Relaxed point defects in K5In4I9 (I4/mmm)

Each is one defect in a periodic cell, named by the atoms that it adds and removes. Nearby atoms may have rearranged, and its site needn't be the most stable one. Unless it was free, the lattice is the bulk crystal's, which may come from another functional.

One interstitial H atom (HI36In16K20, charge +1), loosely relaxed in r2SCAN+rVV10:
73
Lattice="0 9.8221 0 9.8221 4.9111 0 2.4555 2.4555 -31.2937" pbc="T T T"
I 9.858 9.747 -31.2
I 4.898 9.765 -31.213
I 9.778 14.675 -31.206
H 4.915 4.819 -29.406
I 2.592 2.554 -27.783
I 2.582 7.082 -27.794
I 7.221 7.113 -27.786
In 9.824 9.731 -27.843
In 4.911 9.766 -27.843
I 7.25 12.429 -27.785
In 9.831 14.687 -27.839
In 4.915 4.86 -27.64
I 4.915 4.884 -24.801
I 4.907 9.802 -24.364
I 9.878 9.783 -24.379
I 9.767 14.706 -24.368
K 2.423 2.386 -24.29
K 2.418 7.397 -24.331
K 7.39 7.394 -24.303
K 7.405 12.19 -24.318
I 2.469 2.47 -20.852
In 4.908 4.9 -20.88
I 2.475 7.336 -20.878
I 7.347 7.329 -20.856
I 7.344 12.297 -20.866
In 4.91 9.81 -20.823
In 9.819 9.811 -20.833
In 9.822 14.724 -20.835
I 4.922 4.905 -17.621
K 2.445 2.448 -17.377
K 2.449 7.373 -17.389
K 7.367 7.372 -17.385
I 4.91 9.822 -17.441
I 9.824 9.822 -17.444
K 7.374 12.27 -17.39
I 9.804 14.736 -17.447
K 4.918 4.914 -13.956
I 2.467 2.452 -13.867
I 2.461 7.361 -13.894
I 7.363 7.36 -13.889
K 4.914 9.818 -13.888
K 9.817 9.816 -13.889
I 7.359 12.279 -13.902
K 9.827 14.73 -13.893
I 4.931 4.9 -10.457
In 2.468 2.456 -10.416
In 2.468 7.363 -10.408
In 7.374 7.364 -10.402
I 4.928 9.817 -10.418
I 9.828 9.81 -10.422
In 7.373 12.275 -10.405
I 9.828 14.724 -10.429
K 4.911 4.935 -6.987
K 4.908 9.825 -6.96
K 9.815 9.842 -6.969
K 9.814 14.736 -6.981
I 2.45 2.462 -6.948
I 2.451 7.374 -6.903
I 7.377 7.375 -6.89
I 7.346 12.28 -6.899
In 2.45 2.456 -3.635
I 4.892 4.908 -3.517
In 2.453 7.368 -3.535
In 7.375 7.369 -3.535
I 4.911 9.85 -3.505
I 9.823 9.813 -3.504
In 7.357 12.287 -3.535
I 9.823 14.758 -3.528
I 2.437 2.412 -0.298
K 9.816 14.637 -0.059
K 4.9 4.868 -0.047
K 4.909 9.732 -0.041
K 9.808 9.786 -0.032

One interstitial H atom (HI36In16K20, charge -1), loosely relaxed in r2SCAN+rVV10:
73
Lattice="0 9.8221 0 9.8221 4.9111 0 2.4555 2.4555 -31.2937" pbc="T T T"
I 4.908 4.91 -31.152
I 4.911 9.821 -31.208
I 9.822 9.824 -31.217
I 9.825 14.737 -31.176
I 2.453 2.455 -27.867
In 4.907 4.918 -27.82
I 2.451 7.37 -27.835
I 7.368 7.373 -27.815
In 4.909 9.82 -27.832
In 9.823 9.821 -27.839
I 7.365 12.28 -27.842
In 9.823 14.732 -27.833
K 2.457 2.45 -24.414
I 9.823 9.82 -24.354
K 7.361 12.273 -24.397
I 4.904 4.916 -24.298
K 2.453 7.362 -24.349
K 7.368 7.36 -24.343
I 4.907 9.819 -24.33
I 9.819 14.732 -24.336
I 2.46 2.455 -20.98
I 7.369 12.271 -20.969
I 2.458 7.364 -20.86
I 7.368 7.369 -20.857
In 4.911 9.804 -20.856
In 9.824 9.82 -20.882
In 9.822 14.731 -20.881
In 4.91 4.922 -20.849
K 2.461 2.467 -17.562
K 7.358 12.288 -17.553
I 9.817 9.834 -17.467
I 9.817 14.744 -17.472
I 4.908 4.922 -17.402
I 4.909 9.833 -17.416
K 2.462 7.372 -17.337
K 7.359 7.373 -17.337
I 2.342 2.475 -14.182
I 7.476 12.313 -14.173
I 2.512 7.402 -13.872
I 7.316 7.392 -13.875
K 9.83 9.852 -13.889
K 9.826 14.764 -13.896
K 4.894 4.804 -13.718
K 4.92 9.987 -13.716
H 4.938 12.313 -11.865
In 3.065 2.391 -10.834
In 6.736 12.411 -10.844
I 9.797 9.884 -10.468
I 9.814 14.77 -10.489
In 2.24 7.404 -10.378
In 7.581 7.407 -10.38
I 4.852 5.282 -10.259
I 4.972 9.521 -10.245
K 9.82 14.742 -7.064
K 9.82 9.827 -7.05
K 4.913 4.915 -6.913
K 4.91 9.838 -6.896
I 2.461 2.466 -6.769
I 2.446 7.372 -6.812
I 7.38 7.373 -6.815
I 7.367 12.282 -6.786
In 2.452 2.461 -3.51
I 4.909 4.924 -3.453
In 2.441 7.368 -3.504
In 7.382 7.363 -3.505
I 4.911 9.803 -3.457
I 9.822 9.824 -3.523
In 7.372 12.276 -3.516
I 9.824 14.735 -3.539
K 9.825 14.732 -0.067
K 4.912 4.908 -0.004
K 4.91 9.83 -0.011
K 9.823 9.823 -0.04

One interstitial H atom (HI36In16K20, atomic moments summing to 0.6 μB), relaxed in r2SCAN+rVV10:
73
Lattice="0 9.8221 0 9.8221 4.9111 0 2.4555 2.4555 -31.2937" pbc="T T T"
I 4.899 9.771 -31.22
I 9.785 9.77 -31.232
I 9.836 14.689 -31.234
H 4.919 4.832 -29.355
I 2.533 2.488 -27.796
I 2.53 7.161 -27.787
I 7.3 7.196 -27.787
In 4.91 9.758 -27.808
In 9.8 9.752 -27.813
I 7.321 12.337 -27.793
In 9.847 14.68 -27.817
In 4.918 4.842 -27.574
I 4.902 9.787 -24.353
I 9.818 9.788 -24.357
I 9.813 14.698 -24.367
K 2.45 2.422 -24.336
K 2.446 7.334 -24.325
K 7.362 7.335 -24.323
K 7.357 12.243 -24.328
I 4.906 4.881 -24.105
I 2.46 2.442 -20.895
I 2.456 7.362 -20.868
I 7.373 7.365 -20.868
In 4.911 9.811 -20.88
In 9.819 9.814 -20.88
I 7.371 12.267 -20.873
In 9.82 14.72 -20.882
In 4.912 4.903 -20.806
K 2.46 2.459 -17.467
K 2.457 7.366 -17.403
K 7.366 7.367 -17.405
I 4.912 9.819 -17.433
I 9.82 9.826 -17.437
K 7.363 12.279 -17.406
I 9.82 14.733 -17.439
I 4.915 4.912 -17.346
I 2.454 2.449 -14.05
K 4.908 4.9 -13.87
I 2.456 7.365 -13.897
I 7.363 7.365 -13.898
K 4.912 9.822 -13.902
K 9.829 9.813 -13.901
I 7.377 12.271 -13.901
K 9.825 14.733 -13.904
In 2.466 2.452 -10.554
I 4.925 4.917 -10.416
In 2.463 7.365 -10.408
In 7.381 7.365 -10.41
I 4.934 9.799 -10.434
I 9.824 9.827 -10.431
In 7.375 12.274 -10.408
I 9.836 14.712 -10.436
I 2.456 2.465 -7.297
K 4.905 4.917 -6.953
K 4.904 9.835 -6.963
K 9.821 9.825 -6.962
K 9.827 14.751 -6.961
I 2.45 7.372 -6.916
I 7.363 7.371 -6.922
I 7.369 12.284 -6.922
In 2.444 2.45 -3.787
I 4.902 4.927 -3.493
In 2.447 7.363 -3.481
In 7.361 7.365 -3.489
I 4.917 9.801 -3.501
I 9.805 9.837 -3.499
In 7.356 12.274 -3.489
I 9.802 14.718 -3.498
I 2.448 2.417 -0.664
K 0.014 4.819 -0.009
K 4.872 4.828 -0.007
K 0.026 9.813 -0.009
K 4.869 9.817 -0.011
